Relaxed point defects in NiPt7 (Fm-3m)

Each is one defect in a periodic cell, named by the atoms that it adds and removes. Nearby atoms may have rearranged, and its site needn't be the most stable one. Unless it was free, the lattice is the bulk crystal's, which may come from another functional.

One Ni vacancy (Ni5Pt42, net moment 2.3 μB), relaxed in r2SCAN:
47
Lattice="3.8931 3.8931 7.7861 3.8931 -7.7861 -3.8931 3.9298 7.8229 -3.9298" pbc="T T T"
Pt 5.876 0.031 -5.876
Pt 7.822 1.979 -5.881
Pt 3.903 -3.894 -3.903
Pt 5.86 -1.929 -3.914
Ni 3.911 0.018 -3.911
Pt 7.814 0.026 -3.932
Pt 5.87 1.973 -3.923
Pt 3.92 3.93 -3.92
Pt 3.9 -1.936 -1.953
Pt 5.86 0.018 -1.963
Pt 3.908 1.966 -1.963
Pt 7.823 1.972 -1.971
Pt 1.965 3.911 -1.965
Pt 5.873 3.922 -1.982
Pt 3.921 5.885 -1.995
Pt 1.947 -3.893 -1.947
Pt 5.841 -3.886 -1.95
Pt 1.947 0.006 -1.947
Ni 3.899 -3.893 0.006
Pt 1.942 -1.942 -0.001
Pt 5.852 -1.936 0
Pt 3.891 0.011 -0.009
Ni 7.81 0.018 -0.013
Pt 1.935 1.938 -0.009
Pt 5.858 1.965 -0.018
Pt 9.781 1.992 -0.028
Ni 3.906 3.911 -0.024
Pt 7.825 3.919 -0.028
Pt 5.864 5.865 -0.037
Pt 9.774 5.872 -0.035
Pt 3.893 -1.947 1.947
Pt 1.926 0 1.926
Pt 5.843 0.008 1.945
Pt 3.893 1.957 1.934
Pt 7.807 1.964 1.926
Pt 5.856 3.911 1.926
Pt 3.911 5.858 1.928
Pt 7.816 5.866 1.917
Pt 5.875 7.815 1.913
Pt 5.86 -3.893 1.967
Pt 7.795 -1.955 1.958
Ni 3.887 0 3.887
Pt 1.947 1.947 3.893
Pt 5.846 1.957 3.886
Pt 3.902 3.904 3.895
Pt 5.856 5.859 3.878
Pt 3.894 1.951 5.844
